Relaxed structures from a DFT study of tricarbonyl(2,3-dimethylbutadiene)ruthenium adsorbed on Ru(0001), with a quarter layer of O in hcp hollows (2×2)

They can include metastable forms and reference structures, such as a clean host or a free molecule. Learned potentials proposed many of the starting structures, and made any amorphous part.

A slab (C9H10O7Ru65), relaxed in r2SCAN+rVV10 with the first 32 atoms held:
91
Lattice="10.788 0 0 -5.394 9.3427 0 0 0 28" pbc="T T F"
Ru 0 1.557 5
Ru 2.697 1.557 5
Ru 5.394 1.557 5
Ru 8.091 1.557 5
Ru -1.349 3.893 5
Ru 1.349 3.893 5
Ru 4.045 3.893 5
Ru 6.743 3.893 5
Ru -2.697 6.229 5
Ru 0 6.229 5
Ru 2.697 6.229 5
Ru 5.394 6.229 5
Ru -4.045 8.564 5
Ru -1.349 8.564 5
Ru 1.349 8.564 5
Ru 4.045 8.564 5
Ru 1.349 0.779 7.126
Ru 4.045 0.779 7.126
Ru 6.743 0.779 7.126
Ru 9.44 0.779 7.126
Ru 0 3.114 7.126
Ru 2.697 3.114 7.126
Ru 5.394 3.114 7.126
Ru 8.091 3.114 7.126
Ru -1.349 5.45 7.126
Ru 1.349 5.45 7.126
Ru 4.045 5.45 7.126
Ru 6.743 5.45 7.126
Ru -2.697 7.786 7.126
Ru 0 7.786 7.126
Ru 2.697 7.786 7.126
Ru 5.394 7.786 7.126
Ru 0.014 1.549 9.23
Ru 5.391 1.551 9.223
Ru 6.719 3.906 9.25
Ru -2.693 6.235 9.223
Ru 2.702 6.226 9.203
Ru 2.702 1.503 9.282
Ru 8.096 1.527 9.252
Ru -1.319 3.904 9.252
Ru 1.322 3.906 9.251
Ru 4.073 3.903 9.251
Ru 0.003 6.2 9.255
Ru 5.399 6.2 9.251
Ru -3.996 8.587 9.282
Ru -1.398 8.593 9.287
Ru 1.375 8.576 9.255
Ru 4.021 8.581 9.252
Ru 8.091 3.115 11.243
Ru 6.839 0.75 11.337
Ru 9.344 0.755 11.339
Ru -0.027 3.21 11.339
Ru 2.7 3.157 11.264
Ru 5.419 3.212 11.333
Ru -1.275 5.381 11.337
Ru 1.272 5.405 11.333
Ru 4.128 5.402 11.334
Ru 6.671 5.38 11.333
Ru 0.035 7.766 11.276
Ru 5.359 7.762 11.264
Ru 2.698 7.875 11.333
Ru 4.047 0.773 11.537
Ru -2.691 7.788 11.537
Ru 1.335 0.787 11.569
O 5.583 1.668 12.548
O -2.699 6.011 12.548
O 2.704 6.225 12.468
O -0.21 1.679 12.575
C 2.688 1.805 12.964
C -4.265 8.449 12.964
C -1.106 8.422 13.036
O 2.729 2.969 13.393
O -0.094 7.838 13.426
O 5.536 7.832 13.394
Ru -2.664 9.325 13.782
H 4.454 1.759 15.184
H -3.368 6.954 15.191
C 3.948 0.826 15.41
C -2.802 7.853 15.413
H -0.176 0.394 15.603
H 0.948 2.317 15.61
H 4.591 0.028 15.759
C 2.578 0.903 15.8
H -1.791 7.684 15.759
C -3.54 9.01 15.801
H 2.534 3.045 15.879
H 5.361 7.999 15.883
C 1.901 2.199 16.128
C -5.001 8.968 16.128
H 1.698 2.225 17.204
H -5.126 9.138 17.202

A slab (C9H10O7Ru65), relaxed in r2SCAN+rVV10 with the first 32 atoms held:
91
Lattice="10.788 0 0 -5.394 9.3427 0 0 0 28" pbc="T T F"
Ru 0 1.557 5
Ru 2.697 1.557 5
Ru 5.394 1.557 5
Ru 8.091 1.557 5
Ru -1.349 3.893 5
Ru 1.349 3.893 5
Ru 4.045 3.893 5
Ru 6.743 3.893 5
Ru -2.697 6.229 5
Ru 0 6.229 5
Ru 2.697 6.229 5
Ru 5.394 6.229 5
Ru -4.045 8.564 5
Ru -1.349 8.564 5
Ru 1.349 8.564 5
Ru 4.045 8.564 5
Ru 1.349 0.779 7.126
Ru 4.045 0.779 7.126
Ru 6.743 0.779 7.126
Ru 9.44 0.779 7.126
Ru 0 3.114 7.126
Ru 2.697 3.114 7.126
Ru 5.394 3.114 7.126
Ru 8.091 3.114 7.126
Ru -1.349 5.45 7.126
Ru 1.349 5.45 7.126
Ru 4.045 5.45 7.126
Ru 6.743 5.45 7.126
Ru -2.697 7.786 7.126
Ru 0 7.786 7.126
Ru 2.697 7.786 7.126
Ru 5.394 7.786 7.126
Ru 0.024 1.544 9.243
Ru 5.397 1.55 9.221
Ru 1.319 3.91 9.25
Ru 6.72 3.906 9.248
Ru -2.689 6.23 9.221
Ru 2.701 6.227 9.208
Ru 4.016 8.581 9.25
Ru 2.702 1.504 9.275
Ru 8.096 1.524 9.255
Ru -1.317 3.905 9.254
Ru 4.071 3.906 9.252
Ru 0.005 6.206 9.264
Ru 5.396 6.2 9.252
Ru -3.996 8.587 9.274
Ru -1.39 8.588 9.279
Ru 1.37 8.571 9.264
Ru 8.093 3.113 11.245
Ru 6.833 0.732 11.343
Ru 9.345 0.751 11.346
Ru -0.024 3.21 11.346
Ru 2.698 3.157 11.261
Ru 5.418 3.218 11.327
Ru -1.263 5.394 11.342
Ru 1.271 5.417 11.342
Ru 4.126 5.404 11.336
Ru 6.666 5.378 11.327
Ru -0.014 7.794 11.272
Ru 5.357 7.764 11.26
Ru 2.687 7.87 11.343
Ru 4.045 0.757 11.488
Ru -2.678 7.797 11.488
Ru 1.378 0.762 11.56
O 5.545 1.65 12.523
O -2.7 6.051 12.524
O 2.707 6.222 12.488
O -0.169 1.655 12.562
C 2.837 1.741 12.93
C -4.132 8.35 12.928
O 2.843 2.906 13.372
O 5.649 7.762 13.37
H -0.101 6.655 13.829
H 0.961 8.544 13.857
Ru -2.679 9.332 13.919
H -1.433 5.735 14.539
H 6.431 0.806 14.594
C -0.726 6.541 14.718
C 0.718 9.122 14.752
C 1.345 0.762 14.968
C -1.423 7.797 15.127
C -0.722 9.049 15.141
H 4.427 1.82 15.404
H -3.351 6.892 15.358
H -0.059 6.242 15.535
C 3.972 0.853 15.587
O 0.528 1.22 15.617
C -2.769 7.783 15.563
H 1.309 8.698 15.572
H -3.068 8.333 16.447
H 3.34 0.805 16.465

A slab (C9H10O7Ru65), relaxed in r2SCAN+rVV10 with the first 32 atoms held:
91
Lattice="10.788 0 0 -5.394 9.3427 0 0 0 28" pbc="T T F"
Ru 0 1.557 5
Ru 2.697 1.557 5
Ru 5.394 1.557 5
Ru 8.091 1.557 5
Ru -1.349 3.893 5
Ru 1.349 3.893 5
Ru 4.045 3.893 5
Ru 6.743 3.893 5
Ru -2.697 6.229 5
Ru 0 6.229 5
Ru 2.697 6.229 5
Ru 5.394 6.229 5
Ru -4.045 8.564 5
Ru -1.349 8.564 5
Ru 1.349 8.564 5
Ru 4.045 8.564 5
Ru 1.349 0.779 7.126
Ru 4.045 0.779 7.126
Ru 6.743 0.779 7.126
Ru 9.44 0.779 7.126
Ru 0 3.114 7.126
Ru 2.697 3.114 7.126
Ru 5.394 3.114 7.126
Ru 8.091 3.114 7.126
Ru -1.349 5.45 7.126
Ru 1.349 5.45 7.126
Ru 4.045 5.45 7.126
Ru 6.743 5.45 7.126
Ru -2.697 7.786 7.126
Ru 0 7.786 7.126
Ru 2.697 7.786 7.126
Ru 5.394 7.786 7.126
Ru 0.013 1.545 9.209
Ru 5.412 1.547 9.239
Ru 1.333 3.902 9.248
Ru -2.696 6.228 9.209
Ru 2.715 6.224 9.209
Ru 4.012 8.584 9.244
Ru 2.7 1.524 9.264
Ru 8.097 1.515 9.262
Ru -1.321 3.903 9.252
Ru 4.076 3.908 9.263
Ru 6.718 3.911 9.262
Ru 0.005 6.2 9.252
Ru 5.398 6.213 9.27
Ru -4.03 8.569 9.27
Ru -1.376 8.576 9.262
Ru 1.388 8.58 9.262
Ru 3.961 0.753 11.349
Ru 2.702 3.112 11.252
Ru 8.091 3.146 11.264
Ru 0.023 3.211 11.322
Ru 5.374 3.2 11.348
Ru -1.253 5.395 11.331
Ru 1.276 5.381 11.322
Ru 6.675 5.403 11.35
Ru -0.027 7.77 11.264
Ru -2.691 7.868 11.35
Ru 1.447 0.738 11.354
Ru 9.429 0.774 11.409
Ru 4.131 5.385 11.354
Ru 2.695 7.798 11.409
Ru 5.381 7.793 11.48
Ru 6.774 0.76 11.552
O 0.14 1.645 12.507
O 2.692 6.064 12.506
O -2.646 6.199 12.474
O 5.237 1.648 12.576
C 8.165 1.67 12.971
C 1.287 8.443 12.971
C 5.741 7.584 13.303
O 8.169 2.826 13.404
O 0.287 7.861 13.404
Ru 3.001 9.166 13.637
O 6.069 7.394 14.399
H -0.658 1.625 15.058
H 2.313 6.762 15.058
C 9.647 0.674 15.254
C 2.893 7.656 15.254
H 3.943 7.494 15.469
H 4.92 9.191 15.467
H 5.558 0.174 15.666
C 8.315 0.697 15.728
H 6.666 2.099 15.667
C 2.205 8.797 15.728
H 8.251 2.831 15.934
H 0.33 7.779 15.938
C 7.634 1.963 16.149
C 0.769 8.75 16.15
H 7.461 1.92 17.229
H 0.719 8.924 17.23

A slab (C9H10O7Ru65), relaxed in rev-vdW-DF2 with the first 32 atoms held:
91
Lattice="10.8452 0 0 -5.4226 9.3922 0 0 0 28.1484" pbc="T T F"
Ru 0 1.565 5.027
Ru 2.711 1.565 5.027
Ru 5.423 1.565 5.027
Ru 8.134 1.565 5.027
Ru -1.356 3.914 5.027
Ru 1.356 3.914 5.027
Ru 4.066 3.914 5.027
Ru 6.779 3.914 5.027
Ru -2.711 6.262 5.027
Ru 0 6.262 5.027
Ru 2.711 6.262 5.027
Ru 5.423 6.262 5.027
Ru -4.066 8.609 5.027
Ru -1.356 8.609 5.027
Ru 1.356 8.609 5.027
Ru 4.066 8.609 5.027
Ru 1.356 0.783 7.164
Ru 4.066 0.783 7.164
Ru 6.779 0.783 7.164
Ru 9.49 0.783 7.164
Ru 0 3.131 7.164
Ru 2.711 3.131 7.164
Ru 5.423 3.131 7.164
Ru 8.134 3.131 7.164
Ru -1.356 5.479 7.164
Ru 1.356 5.479 7.164
Ru 4.066 5.479 7.164
Ru 6.779 5.479 7.164
Ru -2.711 7.827 7.164
Ru 0 7.827 7.164
Ru 2.711 7.827 7.164
Ru 5.423 7.827 7.164
Ru 2.716 1.512 9.331
Ru 8.139 1.536 9.299
Ru 0.014 1.558 9.279
Ru 5.419 1.559 9.274
Ru -1.328 3.925 9.299
Ru 1.331 3.927 9.299
Ru 4.093 3.924 9.299
Ru 6.756 3.927 9.297
Ru 0.002 6.234 9.302
Ru 5.427 6.234 9.299
Ru -2.708 6.268 9.274
Ru 2.716 6.259 9.252
Ru -4.019 8.632 9.33
Ru -1.404 8.637 9.337
Ru 1.381 8.622 9.302
Ru 4.043 8.625 9.299
Ru 8.134 3.131 11.304
Ru 2.714 3.175 11.324
Ru 0.037 7.806 11.337
Ru 5.385 7.802 11.325
Ru 6.873 0.756 11.397
Ru 9.397 0.761 11.399
Ru -0.027 3.223 11.398
Ru 5.447 3.225 11.392
Ru -1.285 5.41 11.396
Ru 1.28 5.435 11.392
Ru 4.149 5.432 11.393
Ru 6.709 5.41 11.392
Ru 2.712 7.914 11.392
Ru 1.341 0.792 11.628
Ru 4.07 0.779 11.598
Ru -2.706 7.826 11.598
O 2.718 6.258 12.536
O -0.211 1.688 12.644
O 5.614 1.677 12.618
O -2.712 6.04 12.618
C 2.703 1.813 13.025
C -4.287 8.496 13.024
C -1.116 8.468 13.089
O 2.74 2.984 13.46
O -0.1 7.882 13.495
O 5.563 7.879 13.46
Ru -2.681 9.375 13.848
H 4.497 1.747 15.253
H -3.39 6.991 15.256
C 3.978 0.812 15.48
C -2.818 7.894 15.482
H -0.165 0.426 15.736
H 0.967 2.329 15.746
H 4.622 0.004 15.828
H -1.8 7.715 15.831
C 2.605 0.901 15.88
H 2.579 3.054 15.95
H 5.387 8.055 15.939
C -3.552 9.058 15.879
C 1.946 2.204 16.229
C -5.014 9.016 16.222
H 1.786 2.238 17.32
H -5.127 9.14 17.312

A slab (C9H10O7Ru65), relaxed in vdW-DF2 with the first 32 atoms held:
91
Lattice="11.1785 0 0 -5.5893 9.6809 0 0 0 29.0136" pbc="T T F"
Ru 0 1.613 5.181
Ru 2.795 1.613 5.181
Ru 5.589 1.613 5.181
Ru 8.384 1.613 5.181
Ru -1.398 4.034 5.181
Ru 1.398 4.034 5.181
Ru 4.191 4.034 5.181
Ru 6.987 4.034 5.181
Ru -2.795 6.455 5.181
Ru 0 6.455 5.181
Ru 2.795 6.455 5.181
Ru 5.589 6.455 5.181
Ru -4.191 8.874 5.181
Ru -1.398 8.874 5.181
Ru 1.398 8.874 5.181
Ru 4.191 8.874 5.181
Ru 1.398 0.807 7.384
Ru 4.191 0.807 7.384
Ru 6.987 0.807 7.384
Ru 9.782 0.807 7.384
Ru 0 3.227 7.384
Ru 2.795 3.227 7.384
Ru 5.589 3.227 7.384
Ru 8.384 3.227 7.384
Ru -1.398 5.647 7.384
Ru 1.398 5.647 7.384
Ru 4.191 5.647 7.384
Ru 6.987 5.647 7.384
Ru -2.795 8.068 7.384
Ru 0 8.068 7.384
Ru 2.795 8.068 7.384
Ru 5.589 8.068 7.384
Ru 2.798 6.452 9.529
Ru 0.018 1.603 9.564
Ru 2.799 1.554 9.616
Ru 5.582 1.604 9.556
Ru 8.388 1.577 9.583
Ru -1.364 4.049 9.582
Ru 4.221 4.049 9.588
Ru 1.367 4.053 9.587
Ru 6.958 4.05 9.579
Ru 0.005 6.421 9.593
Ru 5.591 6.421 9.588
Ru -2.79 6.465 9.556
Ru -4.138 8.9 9.616
Ru -1.451 8.905 9.626
Ru 1.428 8.887 9.593
Ru 4.161 8.891 9.587
Ru 8.383 3.228 11.635
Ru 7.097 0.773 11.748
Ru 2.796 3.269 11.657
Ru 5.616 3.34 11.742
Ru -1.312 5.568 11.748
Ru 1.307 5.594 11.747
Ru 4.288 5.592 11.748
Ru 6.902 5.568 11.742
Ru 0.031 8.05 11.677
Ru 5.554 8.045 11.657
Ru 2.796 8.172 11.748
Ru 9.671 0.78 11.75
Ru -0.031 3.336 11.75
Ru 4.182 0.792 11.948
Ru -2.787 8.083 11.949
Ru 1.396 0.808 12
O 2.8 6.451 12.875
O -0.222 1.742 12.99
O 5.78 1.727 12.954
O -2.797 6.231 12.954
C 2.784 1.837 13.465
C -4.392 8.774 13.465
C -1.138 8.721 13.616
O 2.825 3.003 13.882
O 5.797 8.155 13.882
O -0.123 8.136 13.96
Ru -2.747 9.653 14.323
H 4.553 1.797 15.849
H -3.496 7.269 15.851
C 4.047 0.86 16.053
C -2.929 8.169 16.055
H -0.111 0.413 16.233
H 1.013 2.334 16.235
H 4.692 0.061 16.389
C 2.663 0.914 16.415
H -1.915 8 16.391
H 5.613 8.346 16.448
C -3.654 9.35 16.415
H 2.603 3.071 16.453
C 1.977 2.228 16.734
C -5.136 9.304 16.732
H 1.799 2.28 17.814
H -5.27 9.432 17.813

A slab (C9H10O7Ru65), relaxed in rev-vdW-DF2 with the first 32 atoms held:
91
Lattice="10.8452 0 0 -5.4226 9.3922 0 0 0 28.1484" pbc="T T F"
Ru 0 1.565 5.027
Ru 2.711 1.565 5.027
Ru 5.423 1.565 5.027
Ru 8.134 1.565 5.027
Ru -1.356 3.914 5.027
Ru 1.356 3.914 5.027
Ru 4.066 3.914 5.027
Ru 6.779 3.914 5.027
Ru -2.711 6.262 5.027
Ru 0 6.262 5.027
Ru 2.711 6.262 5.027
Ru 5.423 6.262 5.027
Ru -4.066 8.609 5.027
Ru -1.356 8.609 5.027
Ru 1.356 8.609 5.027
Ru 4.066 8.609 5.027
Ru 1.356 0.783 7.164
Ru 4.066 0.783 7.164
Ru 6.779 0.783 7.164
Ru 9.49 0.783 7.164
Ru 0 3.131 7.164
Ru 2.711 3.131 7.164
Ru 5.423 3.131 7.164
Ru 8.134 3.131 7.164
Ru -1.356 5.479 7.164
Ru 1.356 5.479 7.164
Ru 4.066 5.479 7.164
Ru 6.779 5.479 7.164
Ru -2.711 7.827 7.164
Ru 0 7.827 7.164
Ru 2.711 7.827 7.164
Ru 5.423 7.827 7.164
Ru 2.714 1.533 9.311
Ru 8.14 1.525 9.312
Ru 0.013 1.553 9.259
Ru 5.441 1.555 9.288
Ru -1.33 3.923 9.301
Ru 1.341 3.922 9.296
Ru 4.096 3.927 9.31
Ru 6.755 3.931 9.309
Ru 0.005 6.234 9.301
Ru 5.427 6.246 9.316
Ru -2.71 6.261 9.258
Ru 2.728 6.257 9.259
Ru -4.052 8.614 9.316
Ru -1.382 8.621 9.309
Ru 1.394 8.625 9.312
Ru 4.033 8.629 9.296
Ru 2.716 3.128 11.313
Ru 8.133 3.164 11.325
Ru -0.029 7.811 11.326
Ru 1.452 0.743 11.413
Ru 3.985 0.76 11.408
Ru 0.023 3.225 11.382
Ru 5.402 3.214 11.408
Ru -1.261 5.424 11.39
Ru 1.286 5.412 11.382
Ru 4.15 5.415 11.412
Ru 6.712 5.434 11.408
Ru -2.706 7.907 11.408
Ru 9.48 0.778 11.471
Ru 2.711 7.838 11.471
Ru 5.411 7.834 11.525
Ru 6.808 0.766 11.612
O -2.66 6.232 12.54
O 0.142 1.652 12.576
O 5.263 1.658 12.645
O 2.708 6.096 12.575
C 8.203 1.681 13.032
C 1.29 8.493 13.032
C 5.774 7.618 13.362
O 8.204 2.846 13.469
O 0.282 7.909 13.469
Ru 3.009 9.221 13.709
O 6.099 7.426 14.465
H -0.653 1.622 15.127
H 2.315 6.807 15.13
C 9.697 0.67 15.329
C 2.9 7.707 15.33
H 3.954 7.534 15.555
H 4.944 9.229 15.553
H 5.59 0.207 15.78
C 8.36 0.705 15.808
H 6.706 2.119 15.785
C 2.212 8.855 15.808
H 8.314 2.85 16
H 0.321 7.84 16
C 7.696 1.979 16.241
C 0.775 8.808 16.239
H 7.555 1.947 17.335
H 0.732 8.949 17.333

A slab (C9H10O7Ru65), relaxed in vdW-DF2 with the first 32 atoms held:
91
Lattice="11.1785 0 0 -5.5893 9.6809 0 0 0 29.0136" pbc="T T F"
Ru 0 1.613 5.181
Ru 2.795 1.613 5.181
Ru 5.589 1.613 5.181
Ru 8.384 1.613 5.181
Ru -1.398 4.034 5.181
Ru 1.398 4.034 5.181
Ru 4.191 4.034 5.181
Ru 6.987 4.034 5.181
Ru -2.795 6.455 5.181
Ru 0 6.455 5.181
Ru 2.795 6.455 5.181
Ru 5.589 6.455 5.181
Ru -4.191 8.874 5.181
Ru -1.398 8.874 5.181
Ru 1.398 8.874 5.181
Ru 4.191 8.874 5.181
Ru 1.398 0.807 7.384
Ru 4.191 0.807 7.384
Ru 6.987 0.807 7.384
Ru 9.782 0.807 7.384
Ru 0 3.227 7.384
Ru 2.795 3.227 7.384
Ru 5.589 3.227 7.384
Ru 8.384 3.227 7.384
Ru -1.398 5.647 7.384
Ru 1.398 5.647 7.384
Ru 4.191 5.647 7.384
Ru 6.987 5.647 7.384
Ru -2.795 8.068 7.384
Ru 0 8.068 7.384
Ru 2.795 8.068 7.384
Ru 5.589 8.068 7.384
Ru 0.008 1.597 9.542
Ru -2.793 6.453 9.532
Ru 2.813 6.456 9.541
Ru 2.795 1.577 9.594
Ru 5.609 1.602 9.566
Ru 8.391 1.567 9.598
Ru -1.367 4.047 9.591
Ru 1.376 4.046 9.584
Ru 4.224 4.052 9.594
Ru 6.961 4.053 9.595
Ru 0.004 6.421 9.591
Ru 5.594 6.431 9.6
Ru -4.17 8.882 9.6
Ru -1.427 8.887 9.595
Ru 1.441 8.892 9.598
Ru 4.155 8.896 9.59
Ru 2.798 3.225 11.647
Ru 0.022 3.334 11.737
Ru 8.382 3.257 11.66
Ru -1.286 5.583 11.746
Ru 1.315 5.574 11.737
Ru -0.026 8.054 11.66
Ru 1.505 0.761 11.764
Ru 4.087 0.778 11.753
Ru 9.746 0.772 11.831
Ru 5.562 3.332 11.753
Ru 4.285 5.576 11.763
Ru 6.908 5.587 11.753
Ru 2.807 8.115 11.829
Ru -2.783 8.166 11.754
Ru 5.593 8.064 11.873
Ru 7.023 0.785 11.982
O 0.125 1.69 12.915
O 2.791 6.308 12.915
O -2.745 6.425 12.872
O 5.405 1.72 12.981
C 8.37 1.746 13.551
C 1.273 8.823 13.553
C 5.935 7.86 13.751
O 8.391 2.914 13.925
O 0.273 8.219 13.927
Ru 3.013 9.554 14.193
O 6.233 7.683 14.864
H -0.694 1.622 15.682
H 2.408 7.064 15.693
C 10.002 0.669 15.862
C 3.005 7.951 15.867
H 4.064 7.774 15.986
H 5.083 9.512 15.982
C 8.685 0.67 16.391
C 2.363 9.102 16.394
H 5.907 0.179 16.499
H 7.027 2.088 16.501
H 8.633 2.817 16.595
H 0.462 8.102 16.601
C 8.039 1.952 16.881
C 0.929 9.043 16.884
H 7.983 1.924 17.975
H 0.925 9.111 17.977
